Relaxed structures: amorphous In42Ga25Sn21Zn12 oxide

A learned potential made each cell by melting and quenching, and DFT then relaxed it at 0 K.

A cell of the glass, with its volume free (Ga10In16O60Sn8Zn5), relaxed in r2SCAN+rVV10:
99
Lattice="10.9488 0 0 0 10.9488 0 0 0 10.9488" pbc="T T T"
O 4.362 6.035 0.024
O 4.62 2.505 0.296
O 7.376 1.979 0.68
O 4.97 8.636 0.832
In 3.169 9.843 0.754
Ga 8.062 6.316 0.941
Ga 0.274 8.041 0.866
O 2.168 0.894 0.966
O 1.332 6.287 1.147
Sn 0.701 2.303 1.275
O 8.241 4.5 1.318
O 9.692 6.964 1.475
O 4.816 0.219 1.566
Zn 5.057 6.841 1.572
O 7.906 9.85 1.703
O 2.339 3.431 1.839
Sn 3.68 1.84 2.062
O 0.074 9.368 2.129
O 6.875 7.032 2.178
Ga 2.153 5.207 2.339
In 7.005 3.146 2.406
O 10.633 3.704 2.4
In 6.027 9.716 2.558
O 10.937 1.16 2.77
O 2.755 9.008 2.937
In 10.11 5.665 3.047
O 3.796 5.936 3.017
O 5.006 2.93 3.07
In 9.269 9.301 3.22
In 1.241 10.422 3.479
O 6.523 4.85 3.616
O 2.763 0.941 3.653
O 8.151 1.789 3.684
Sn 10.025 2.521 3.944
O 1.142 5.613 3.855
Ga 6.872 7.144 3.997
Ga 3.394 7.637 3.963
O 9.971 7.476 4.109
O 5.2 8.119 4.084
O 5.683 0.113 4.241
Ga 4.614 4.467 4.151
O 7.5 8.935 4.283
O 9.1 4.276 4.478
O 10.369 10.416 4.732
O 3.018 3.688 4.838
Ga 6.968 1.18 5.011
O 0.549 2.701 5.318
In 2.517 1.666 5.531
Sn 7.304 4.601 5.498
O 7.691 6.57 5.518
Sn 1.343 4.625 5.554
O 5.27 5.283 5.689
O 2.964 7.303 5.707
In 5.958 9.51 5.67
O 6.566 2.741 5.867
In 9.669 7.186 6.06
O 1.778 10.602 6.086
O 7.45 10.886 6.328
O 10.682 5.414 6.467
Ga 10.889 10.358 6.48
In 2.561 8.832 7.061
O 4.541 9.71 7.133
O 2.338 5.005 7.228
In 4.223 6.094 7.242
O 0.307 8.606 7.183
O 3.177 1.848 7.459
O 7.628 4.59 7.461
O 10.025 0.104 7.926
Zn 6.312 3.123 7.854
O 8.962 7.384 8
Zn 4.304 0.458 8.13
O 0.777 3.054 8.182
O 5.949 7.089 8.162
In 7.883 0.375 8.27
Ga 2.654 3.451 8.268
O 4.615 4.126 8.272
In 10.845 4.864 8.481
O 5.966 1.404 8.647
O 3.378 7.588 8.598
Zn 10.54 1.732 8.816
O 8.587 2.255 8.843
Sn 7.567 6.067 8.813
Ga 10.495 8.073 8.852
O 0.597 6.615 9.22
In 5.278 8.571 9.528
O 9.189 5.036 9.706
O 7.017 10.056 9.728
O 4.204 10.424 9.849
O 2.603 4.293 9.956
O 6.671 4.432 10.011
In 2.396 6.554 10.245
Sn 4.654 4.214 10.283
O 10.099 8.845 10.424
Sn 8.449 3.321 10.545
O 7.427 7.258 10.456
In 5.849 0.774 10.694
O 10.407 2.452 10.72
O 1.84 8.552 10.858
Zn 8.272 9.132 10.923

A cell of the glass, with its volume free (Ga10In16O59Sn8Zn4), relaxed in r2SCAN+rVV10:
97
Lattice="10.6565 0 0 0 10.6565 0 0 0 10.6565" pbc="T T T"
In 6.997 5.191 0.22
O 3.265 8.967 0.342
O 5.326 0.337 0.439
O 5.191 4.22 0.395
Ga 5.362 2.315 0.487
O 0.517 9.234 0.508
O 8.624 3.761 0.57
O 8.581 6.489 0.639
Sn 5.239 8.926 0.958
In 1.828 2.522 1.188
In 3.906 5.782 1.177
O 5.668 6.868 1.241
Zn 9.982 5.056 1.312
O 8.971 0.624 1.448
O 7.128 9.037 1.509
O 3.867 2.255 1.721
O 6.594 2.264 1.904
O 2.397 4.504 2.018
Sn 2.108 9.218 2.01
O 1.741 0.555 2.187
Sn 8.582 2.51 2.166
O 2.547 7.171 2.171
O 10.575 2.82 2.5
In 7.624 7.161 2.462
Ga 8.23 10.036 2.602
O 4.252 9.589 2.69
In 5.081 0.918 2.862
O 10.514 5.872 2.884
O 7.827 5.071 3.004
Ga 1.625 5.88 3.133
O 9.183 8.529 3.08
Zn 3.54 3.532 3.406
O 6.788 10.626 3.791
In 0.744 1.272 3.855
O 4.696 5.124 3.862
O 1.395 9.037 3.904
O 9.544 0.291 4.017
O 6.401 7.669 4.059
O 8.099 2.612 4.163
O 4.998 2.494 4.307
Zn 9.361 5.148 4.302
In 6.499 4.098 4.357
Zn 5.11 9.03 4.399
O 2.182 2.604 4.525
Sn 10.208 8.985 4.805
O 2.13 5.608 4.896
Sn 7.92 0.831 5.231
O 9.507 7.043 5.244
Ga 3.921 6.05 5.274
O 4.147 0.002 5.364
O 4.015 7.855 5.529
In 7.536 7.574 5.701
O 0.908 0.183 5.775
Ga 4.521 1.716 5.934
O 10.313 4.593 5.857
O 7.291 5.357 5.885
In 2.556 9.324 5.916
O 8.491 9.521 5.89
In 1.573 3.755 6.093
O 6.404 1.902 6.351
O 0.773 8.248 6.407
O 8.937 1.401 6.836
Sn 0.1 6.387 6.768
O 4.4 5.517 7.006
Ga 10.614 0.774 7.227
O 3.481 2.663 7.188
O 6.701 7.762 7.525
O 1.571 5.253 7.569
O 0.678 2.47 7.719
Ga 7.677 5.332 7.672
O 3.47 9.046 7.927
O 9.188 6.412 8.085
In 4.696 7.287 8.136
O 6.585 10.626 8.128
Sn 7.355 1.85 8.17
O 8.225 3.682 8.289
O 0.245 10.308 8.626
Ga 2.246 2.16 8.673
In 4.54 4.22 8.731
Ga 7.25 9.023 8.745
O 6.307 5.511 8.921
O 1.047 7.299 9.127
In 4.724 10.625 9.065
O 5.598 2.338 9.203
O 2.822 0.601 9.337
In 9.926 3.258 9.444
Ga 1.813 5.522 9.38
In 1.916 9.203 9.359
O 8.731 1.433 9.542
O 5.609 8.644 9.64
O 2.672 3.617 9.724
O 3.571 6.113 9.699
O 8.752 9.13 9.739
In 9.847 7.374 9.948
O 0.246 4.963 10.239
Sn 9.959 0.09 10.406
O 0.543 1.824 10.393

A cell of the glass, with its volume free (Ga9In17O60Sn8Zn5), relaxed in r2SCAN+rVV10:
99
Lattice="10.8514 0 0 0 10.8514 0 0 0 10.8514" pbc="T T T"
O 0.424 0.922 0.383
O 10.387 3.366 0.358
O 4.806 8.819 0.374
O 3.064 3.87 0.459
Zn 0.09 7.418 0.533
O 2.138 8.146 0.457
In 6.274 10.322 0.517
O 6.741 6.414 0.66
Sn 1.638 10.152 0.819
O 3.074 0.866 0.851
O 5.554 3.236 0.916
In 1.577 2.549 1.151
O 3.934 6.245 1.178
O 7.909 4.082 1.513
O 9.714 6.279 1.526
Zn 9.003 10.254 1.611
O 8.715 1.359 1.698
Ga 3.701 8.105 1.678
O 7.525 9.068 1.83
O 10.773 9.436 1.756
O 5.631 0.641 2.181
In 4.29 4.33 2.228
Sn 9.691 4.339 2.244
In 6.919 2.325 2.322
In 7.912 7.088 2.335
O 2.787 9.76 2.474
Ga 3.804 0.592 2.74
O 0.405 3.267 2.788
O 3.03 2.395 2.88
O 2.843 5.061 3.473
O 4.15 7.705 3.492
O 0.935 7.3 3.645
O 8.251 3.009 3.847
O 5.598 3.573 3.838
In 0.174 9.26 3.796
O 9.089 5.396 3.899
O 6.641 6.297 3.986
Ga 2.616 6.758 4.007
O 9.265 8.085 4.239
In 1.854 3.427 4.286
O 4.03 0.495 4.62
Ga 10.372 6.507 4.664
Sn 7.237 4.481 4.856
O 9.208 10.799 5.033
O 1.143 10.434 5.1
Zn 8.326 1.653 5.199
O 0.59 4.84 5.244
Sn 5.24 7.168 5.173
In 4.833 2.234 5.422
In 8.182 9.144 5.742
O 3.313 6.78 5.758
O 10.102 2.258 5.923
O 3.103 3.362 5.944
O 6.127 8.788 5.864
O 6.874 2.727 6.117
Zn 2.921 10.631 6.064
O 0.196 7.04 6.323
Sn 10.733 0.44 6.445
Ga 10.242 3.99 6.415
O 8.574 4.854 6.441
O 5.836 5.587 6.403
In 1.896 5.759 6.908
O 1.659 0.945 7.246
O 4.857 1.231 7.267
O 8.463 7.829 7.366
O 3.683 9.353 7.369
O 10.202 9.65 7.434
O 7.534 10.848 7.423
Zn 2.502 2.87 7.668
Ga 8.028 6.078 7.745
In 5.56 10.098 7.691
O 0.663 4.087 7.765
Ga 5.056 5.196 8.107
Sn 10.564 7.722 8.122
In 6.681 1.987 8.197
O 3.196 4.856 8.372
O 1.617 7.165 8.515
O 9.588 5.964 8.748
O 10.228 1.274 8.784
O 6.67 5.883 8.938
In 8.53 9.625 8.902
O 5.433 3.582 9.028
Ga 1.16 0.902 9.119
In 3.014 8.578 9.149
O 4.337 6.861 9.348
O 6.541 8.903 9.279
O 2.291 2.305 9.478
O 8.091 2.927 9.562
In 10.69 4.515 9.591
O 1.778 10.125 9.652
O 5.649 0.742 9.776
O 10.053 8.45 9.906
Ga 5.904 7.471 10.279
In 4.246 2.18 10.356
Sn 2.924 5.667 10.374
Sn 9.338 1.664 10.616
In 6.905 4.453 10.589
O 8.291 10.774 10.553
O 1.016 5.712 10.766

A cell of the glass, with its volume free (Ga10In16O60Sn8Zn5), relaxed in r2SCAN+rVV10:
99
Lattice="10.8112 0 0 0 10.8112 0 0 0 10.8112" pbc="T T T"
O 7.367 10.006 0.019
O 7.76 6.745 0.11
O 5.258 3.77 0.423
In 1.751 4.613 0.399
Zn 7.141 4.74 0.548
Sn 9.648 7.219 0.455
In 5.889 8.609 0.539
Ga 3.516 10.702 0.5
Sn 9.43 2.545 0.63
O 2.67 2.822 0.934
Zn 4.705 5.637 0.926
O 5.038 0.964 0.977
In 0.55 10.562 0.987
In 2.169 7.62 1.145
O 0.458 6.23 1.17
O 0.086 3.649 1.433
O 3.814 9.028 1.385
Ga 4.384 2.624 1.543
O 8.154 3.591 1.843
O 3.015 5.847 1.855
O 10.217 1.218 2.038
O 2.343 0.468 2.086
O 6.256 5.536 2.184
O 1.012 8.917 2.339
Zn 1.482 2.249 2.413
O 9.172 7.337 2.424
O 6.528 8.491 2.514
In 10.426 4.91 3.073
O 5.079 2.885 3.227
Ga 6.935 3.102 3.151
Sn 7.375 6.74 3.237
In 2.852 9.65 3.311
O 7.582 1.363 3.512
O 1.596 3.876 3.557
O 9.094 9.949 3.61
In 6.765 10.2 3.636
In 10.43 8.376 3.917
Sn 9.56 1.091 3.967
In 2.668 5.759 4.03
O 4.592 10.551 4.007
O 8.755 5.514 4.154
O 3.22 7.816 4.248
O 0.607 6.487 4.287
O 0.786 1.14 4.528
O 9.982 3.136 4.611
O 6.857 3.869 4.842
O 4.543 5.392 4.796
O 6.689 7.244 5.042
O 1.28 9.487 5.238
O 3.22 2.349 5.341
Sn 1.25 2.99 5.415
Sn 4.932 3.492 5.351
Ga 4.171 0.715 5.465
O 6.831 9.882 5.673
O 9.306 0.57 5.931
In 8.605 4.189 5.851
O 9.723 7.876 5.913
O 5.635 1.671 5.995
O 1.712 4.828 6.046
Ga 0.41 6.274 6.207
In 2.925 8.486 6.178
Ga 5.526 6.239 6.262
Sn 0.357 0.033 6.395
Sn 7.859 8.333 6.458
In 7.356 0.766 6.853
O 3.551 10.476 6.894
O 0.939 1.821 7.127
O 5.094 4.509 7.123
O 9.977 5.149 7.084
O 4.443 7.477 7.169
O 8.202 2.694 7.323
O 1.56 7.309 7.293
O 7.104 6.728 7.412
O 7.931 9.737 7.972
O 0.054 10.014 8.168
Ga 4.335 0.447 8.406
O 6.065 1.247 8.608
O 3.477 2.048 8.763
Zn 0.592 8.254 8.775
Ga 10.343 4.933 8.889
In 3.479 6.951 8.894
Ga 7.735 3.124 9.003
In 4.651 3.739 9.086
In 1.41 1.843 9.198
Zn 6.868 6.502 9.232
O 6.626 4.531 9.329
O 0.945 3.88 9.39
O 10.242 6.718 9.377
In 9.113 10.334 9.522
O 3.308 5.155 9.838
O 4.709 10.138 9.845
O 9.118 4.017 9.969
O 2.117 8.009 9.963
O 10.345 1.179 10.2
O 2.001 0.125 10.274
O 5.181 7.013 10.269
Ga 6.293 0.637 10.404
O 7.761 1.859 10.416
O 10.198 9.087 10.802

A cell of the glass, with its volume free (Ga10In16O61Sn9Zn4), relaxed in r2SCAN+rVV10:
100
Lattice="10.8653 0 0 0 10.8653 0 0 0 10.8653" pbc="T T T"
Ga 5.998 4.108 0.043
O 4.833 7.758 0.122
In 2.598 2.572 0.176
O 2.105 0.458 0.283
In 1.024 5.589 0.347
In 8.167 1.613 0.639
O 0.056 7.365 0.646
O 4.312 3.743 0.731
In 10.825 10.785 0.803
In 5.282 9.737 0.894
O 7.489 3.505 1.013
In 8.709 5.203 1.228
O 6.676 5.96 1.234
O 9.269 9.18 1.489
O 10.55 4.358 1.56
O 6.649 0.416 1.652
O 2.186 5.138 1.937
O 9.406 0.909 2.094
O 2.262 2.447 2.298
O 6.315 8.656 2.412
Sn 3.872 4.193 2.648
O 4.033 10.013 2.554
Zn 7.912 9.983 2.649
In 10.65 8.014 2.669
O 0.629 10.192 2.722
O 8.865 6.661 2.848
In 2.416 0.367 2.85
O 4.644 6.041 3.091
Sn 6.597 6.692 3.119
Zn 6.276 1.419 3.249
Sn 0.921 4.036 3.212
O 5.142 2.938 3.458
Zn 10.102 0.512 3.868
Ga 5.131 9.19 3.947
O 7.324 5.026 4.032
O 10.74 2.587 4.114
O 1.234 7.633 4.05
O 2.657 4.348 4.291
O 10.852 5.291 4.506
O 8.422 10.042 4.529
Ga 9.002 5.526 4.618
O 7.475 2.111 4.675
O 6.353 7.847 4.746
O 5.514 0.001 4.772
In 3.39 6.336 4.796
O 2.413 0.357 4.968
O 3.813 8.419 5.112
In 6.136 3.678 5.195
O 9.337 7.181 5.507
Ga 4.062 0.669 5.747
O 10.569 0.635 5.793
O 5.046 5.429 5.775
Sn 0.45 7.007 5.782
In 7.548 0.502 5.935
Sn 10.204 2.74 6.035
O 4.338 2.401 6.172
O 9.014 4.382 6.185
In 7.777 8.345 6.169
Ga 1.248 10.572 6.316
O 2.144 6.222 6.472
Ga 4.309 8.73 6.847
O 0.791 8.792 6.759
O 6.038 9.228 7.148
O 3.508 10.399 7.232
O 8.89 1.796 7.312
O 6.515 3.769 7.369
O 0.586 3.295 7.481
O 7.301 6.677 7.498
O 8.377 9.94 7.504
O 6.243 1.066 7.618
Sn 5.535 5.666 7.668
O 10.744 6.364 7.867
In 1.927 4.824 8.013
O 4.329 7.309 8.032
O 1.1 0.236 8.138
Sn 4.828 2.621 8.083
In 8.861 5.473 8.077
O 3.956 4.439 8.264
In 9.861 0.213 8.502
Ga 7.609 2.515 8.531
In 0.744 8.061 8.78
Sn 6.648 10.233 8.789
O 3.293 1.899 9.137
Sn 2.846 10.835 9.22
Zn 10.646 3.005 9.318
O 8.843 3.778 9.272
O 7.903 0.74 9.623
O 2.082 6.413 9.554
O 2.461 8.939 9.553
O 6.07 2.685 9.698
O 5.994 5.538 9.656
Ga 3.587 7.477 9.732
O 10.288 9.37 9.775
O 4.87 10.445 9.825
O 1.353 3.893 10.012
O 7.263 8.818 10.23
O 10.262 1.397 10.296
O 8.581 6.514 10.31
Ga 6.576 7.057 10.552
Ga 9.189 8.217 10.776

A cell of the glass, with its volume free (Ga9In17O60Sn8Zn5), relaxed in r2SCAN+rVV10:
99
Lattice="10.902 0 0 0 10.902 0 0 0 10.902" pbc="T T T"
Sn 1.49 9.38 0.005
Sn 5.587 3.125 0.055
O 0.498 0.385 0.21
O 7.29 4.275 0.272
O 8.385 10.556 0.507
O 6.575 1.502 0.642
O 10.136 4.836 0.718
Zn 3.688 6.94 0.936
In 8.895 8.469 0.89
Ga 8.92 3.424 0.957
O 5.562 7.05 1.065
Ga 9.95 0.397 1.351
Sn 6.333 10.583 1.423
O 4.701 4.054 1.526
O 2.693 1.733 1.687
In 2.607 3.897 1.827
In 6.971 5.715 1.876
O 1.929 9.459 1.95
O 9.441 1.963 2.079
O 2.702 5.926 2.098
O 8.731 6.91 2.196
O 10.034 9.683 2.386
O 7.001 8.943 2.468
O 8.292 4.191 2.66
O 4.653 10.635 2.724
In 10.113 5.457 2.825
Sn 2.633 0.237 3.051
O 0.888 4.103 3.086
Ga 0.664 8.792 3.217
O 7.119 0.478 3.264
O 0.653 6.989 3.327
O 0.733 0.958 3.591
In 8.096 2.34 3.722
In 5.528 8.166 3.804
O 6.352 6.125 3.851
Ga 2.333 6.237 3.908
In 8.422 9.598 3.999
Ga 0.433 2.695 4.135
O 6.021 2.767 4.176
O 3.666 7.474 4.391
O 1.844 9.761 4.45
Sn 5.437 0.796 4.477
O 3.468 1.091 4.749
O 3.218 4.684 4.674
O 9.672 3.026 4.841
In 5.277 4.565 4.801
O 10.375 8.835 4.818
O 9.266 0.324 4.977
O 9.508 5.774 4.964
Ga 0.141 10.693 5.07
O 7.188 8.506 5.333
O 4.832 9.673 5.435
Ga 10.636 7.138 5.596
O 1.333 6.188 5.695
O 1.349 2.832 5.769
In 7.634 6.488 5.819
O 6.687 0.814 6.011
O 5.519 6.085 6.321
In 2.896 10.459 6.327
Sn 2.247 4.498 6.505
In 4.03 7.579 6.499
In 9.644 4.146 6.62
O 0.901 0.203 6.671
Zn 8.553 0.92 6.69
O 7.603 4.574 6.771
O 9.428 7.416 7.005
O 4.023 3.457 7.099
In 6.325 9.938 7.054
Ga 0.649 1.948 7.342
O 9.721 2.175 7.507
O 2.605 8.718 7.503
O 4.39 0.277 7.749
O 3.144 5.924 7.664
O 0.7 4.03 7.844
Zn 4.871 5.035 7.905
Ga 3.964 2 8.226
O 5.344 8.437 8.16
O 7.938 10.672 8.199
O 2.038 1.748 8.546
O 9.4 5.121 8.729
Zn 2.202 7.203 8.766
In 7.51 4.44 8.948
In 9.831 7.281 8.988
O 6.449 2.643 9.097
Zn 4.24 9.807 9.279
O 5.789 5.566 9.419
O 0.715 6.317 9.515
In 7.934 1.113 9.744
Sn 0.077 4.43 9.83
In 6.07 7.621 9.993
O 3.988 2.335 10.057
O 8.114 7.503 10.121
O 9.354 2.623 10.206
O 2.86 10.656 10.293
O 2.936 8.003 10.415
O 10.617 8.662 10.478
Sn 2.11 1.594 10.593
O 5.718 9.68 10.643
O 1.566 3.513 10.837
